Relaxed crystal structures

ZrMo3N6 (P63/mcm), relaxed in r2SCAN:
{"group": "P6_3/mcm", "cell": {"a": 5.023, "c": 10.796}, "sites": [["Zr", "2b", 0, 0, 0], ["Mo", "6g", 0.6533, 0, 0.25], ["N", "12k", 0.3218, 0, 0.1372]]}

ZrW3N6 (P63/mcm), relaxed in r2SCAN:
{"group": "P6_3/mcm", "cell": {"a": 5.038, "c": 10.826}, "sites": [["Zr", "2b", 0, 0, 0], ["W", "6g", 0.6508, 0, 0.25], ["N", "12k", 0.3202, 0, 0.1371]]}

ZrMo2N4 (Pbcn), relaxed in r2SCAN:
{"group": "Pbcn", "cell": {"a": 10.936, "b": 5.759, "c": 5.022}, "sites": [["Zr", "4c", 0, 0.1825, 0.25], ["Mo", "8d", 0.2497, 0.1259, 0.9079], ["N", "8d", 0.1294, 0.1183, 0.5741], ["N", "8d", 0.1372, 0.6209, 0.5741]]}

ZrMo2N4 (Pnnm), relaxed in r2SCAN:
{"group": "Pnnm", "cell": {"a": 10.781, "b": 4.96, "c": 2.979}, "sites": [["Zr", "2a", 0, 0, 0], ["Mo", "4g", 0.2445, 0.6534, 0], ["N", "4g", 0.1388, 0.314, 0], ["N", "4g", 0.3729, 0.3255, 0]]}

Cr2ZrN4 (Pbcn), relaxed in r2SCAN:
{"group": "Pbcn", "cell": {"a": 10.755, "b": 5.398, "c": 4.735}, "sites": [["Zr", "4c", 0, 0.2094, 0.25], ["Cr", "8d", 0.2481, 0.1289, 0.8872], ["N", "8d", 0.1361, 0.1153, 0.5606], ["N", "8d", 0.1442, 0.6129, 0.5487]]}

ZrRe3N6 (P63/mcm), relaxed in r2SCAN:
{"group": "P6_3/mcm", "cell": {"a": 4.939, "c": 10.868}, "sites": [["Zr", "2b", 0, 0, 0], ["Re", "6g", 0.6603, 0, 0.25], ["N", "12k", 0.3278, 0, 0.1364]]}

Zr2Re7N14 (Cmcm), relaxed in r2SCAN:
{"group": "Cmcm", "cell": {"a": 19.788, "b": 4.9, "c": 10.932}, "sites": [["Zr", "8e", 0.1382, 0, 0], ["Re", "4c", 0, 0.6612, 0.25], ["Re", "8g", 0.0695, 0.1692, 0.25], ["Re", "8g", 0.1428, 0.6611, 0.25], ["Re", "8g", 0.2155, 0.1673, 0.25], ["N", "8f", 0, 0.3344, 0.1379], ["N", "16h", 0.0716, 0.8309, 0.1363], ["N", "16h", 0.1432, 0.3281, 0.136], ["N", "16h", 0.213, 0.8354, 0.136]]}

Zr3Re10N20 (Pmma), relaxed in r2SCAN:
{"group": "Pmma", "cell": {"a": 10.904, "b": 14.179, "c": 4.913}, "sites": [["Zr", "4g", 0, 0.1923, 0], ["Zr", "2d", 0, 0.5, 0.5], ["Re", "2e", 0.25, 0, 0.6611], ["Re", "4k", 0.25, 0.097, 0.1695], ["Re", "4k", 0.25, 0.1995, 0.6609], ["Re", "4k", 0.25, 0.3008, 0.1672], ["Re", "4k", 0.25, 0.3976, 0.6691], ["Re", "2f", 0.25, 0.5, 0.161], ["N", "4i", 0.1378, 0, 0.3346], ["N", "8l", 0.1363, 0.0999, 0.8308], ["N", "8l", 0.136, 0.2, 0.3279], ["N", "8l", 0.1362, 0.2976, 0.8359], ["N", "8l", 0.1364, 0.4012, 0.3352], ["N", "4j", 0.1366, 0.5, 0.8279]]}

Zr3Re10N20 (Pnnm), relaxed in r2SCAN:
{"group": "Pnnm", "cell": {"a": 10.913, "b": 4.916, "c": 14.178}, "sites": [["Zr", "4e", 0, 0, 0.1952], ["Zr", "2d", 0, 0.5, 0.5], ["Re", "4g", 0.2475, 0.6621, 0], ["Re", "8h", 0.2524, 0.1693, 0.0995], ["Re", "8h", 0.2499, 0.6644, 0.1991], ["N", "4g", 0.142, 0.3306, 0], ["N", "8h", 0.1363, 0.8352, 0.1], ["N", "8h", 0.1368, 0.3287, 0.2001], ["N", "8h", 0.1357, 0.8342, 0.2976], ["N", "8h", 0.1367, 0.3331, 0.4016], ["N", "4g", 0.3668, 0.3335, 0]]}

Zr2Re7N14 (C2221), relaxed in r2SCAN:
{"group": "C222_1", "cell": {"a": 19.783, "b": 4.905, "c": 10.939}, "sites": [["Zr", "4a", 0.0015, 0, 0], ["Zr", "4a", 0.2818, 0, 0], ["Re", "4b", 0, 0.6596, 0.25], ["Re", "8c", 0.0729, 0.1665, 0.2511], ["Re", "8c", 0.1423, 0.6622, 0.2467], ["Re", "8c", 0.2135, 0.1632, 0.2518], ["N", "8c", 0.0002, 0.3268, 0.1361], ["N", "8c", 0.0705, 0.8324, 0.1352], ["N", "8c", 0.1433, 0.3293, 0.1405], ["N", "8c", 0.2144, 0.8302, 0.1351], ["N", "8c", 0.2862, 0.3247, 0.1377], ["N", "8c", 0.3563, 0.8366, 0.1342], ["N", "8c", 0.4291, 0.3314, 0.1371]]}

Zr2Re7N14 (C2221), relaxed in PBEsol:
{"group": "C222_1", "cell": {"a": 19.729, "b": 4.891, "c": 10.858}, "sites": [["Zr", "4a", 0.0012, 0, 0], ["Zr", "4a", 0.282, 0, 0], ["Re", "4b", 0, 0.6599, 0.25], ["Re", "8c", 0.0729, 0.1666, 0.2511], ["Re", "8c", 0.1422, 0.6625, 0.2469], ["Re", "8c", 0.2135, 0.1635, 0.2518], ["N", "8c", 0.0003, 0.3281, 0.1355], ["N", "8c", 0.0708, 0.8321, 0.1346], ["N", "8c", 0.1433, 0.3295, 0.1397], ["N", "8c", 0.2141, 0.8299, 0.1345], ["N", "8c", 0.2862, 0.326, 0.137], ["N", "8c", 0.3565, 0.8362, 0.1334], ["N", "8c", 0.4289, 0.331, 0.1363]]}

ZrRe4N8 (P63/mmc), relaxed in r2SCAN:
{"group": "P6_3/mmc", "cell": {"a": 5.608, "c": 10.988}, "sites": [["Zr", "2a", 0, 0, 0], ["Re", "2c", "1/3", "2/3", 0.25], ["Re", "6h", 0.8304, 0.6608, 0.25], ["N", "4f", "2/3", "1/3", 0.1369], ["N", "12k", 0.1667, 0.3334, 0.1354]]}

Zr2Re7N14 (Amm2), relaxed in r2SCAN:
{"group": "Amm2", "cell": {"a": 5.54, "b": 19.739, "c": 4.884}, "sites": [["Zr", "4d", 0, 0.1402, 0], ["Re", "2b", 0.5, 0, 0.6636], ["Re", "4e", 0.5, 0.0696, 0.1696], ["Re", "4e", 0.5, 0.1425, 0.6619], ["Re", "4e", 0.5, 0.2153, 0.1679], ["N", "4c", 0.2788, 0, 0.3357], ["N", "8f", 0.2757, 0.0725, 0.8344], ["N", "8f", 0.2749, 0.143, 0.3252], ["N", "8f", 0.2751, 0.2122, 0.8372]]}

Zr2Re7N14 (Ama2), relaxed in r2SCAN:
{"group": "Ama2", "cell": {"a": 11.085, "b": 19.726, "c": 4.893}, "sites": [["Zr", "4b", 0.25, 0.0007, 0], ["Zr", "4b", 0.25, 0.2838, 0.0052], ["Re", "4a", 0, 0, 0.6617], ["Re", "8c", -0.0011, 0.0729, 0.1686], ["Re", "8c", 0.004, 0.1424, 0.6659], ["Re", "8c", -0.002, 0.2136, 0.1666], ["N", "8c", 0.1125, 0.0003, 0.3245], ["N", "8c", 0.1131, 0.0696, 0.8368], ["N", "8c", 0.1083, 0.1434, 0.3321], ["N", "8c", 0.1133, 0.2155, 0.837], ["N", "8c", 0.1108, 0.2861, 0.3248], ["N", "8c", 0.114, 0.3555, 0.8422], ["N", "8c", 0.1115, 0.4298, 0.3353]]}
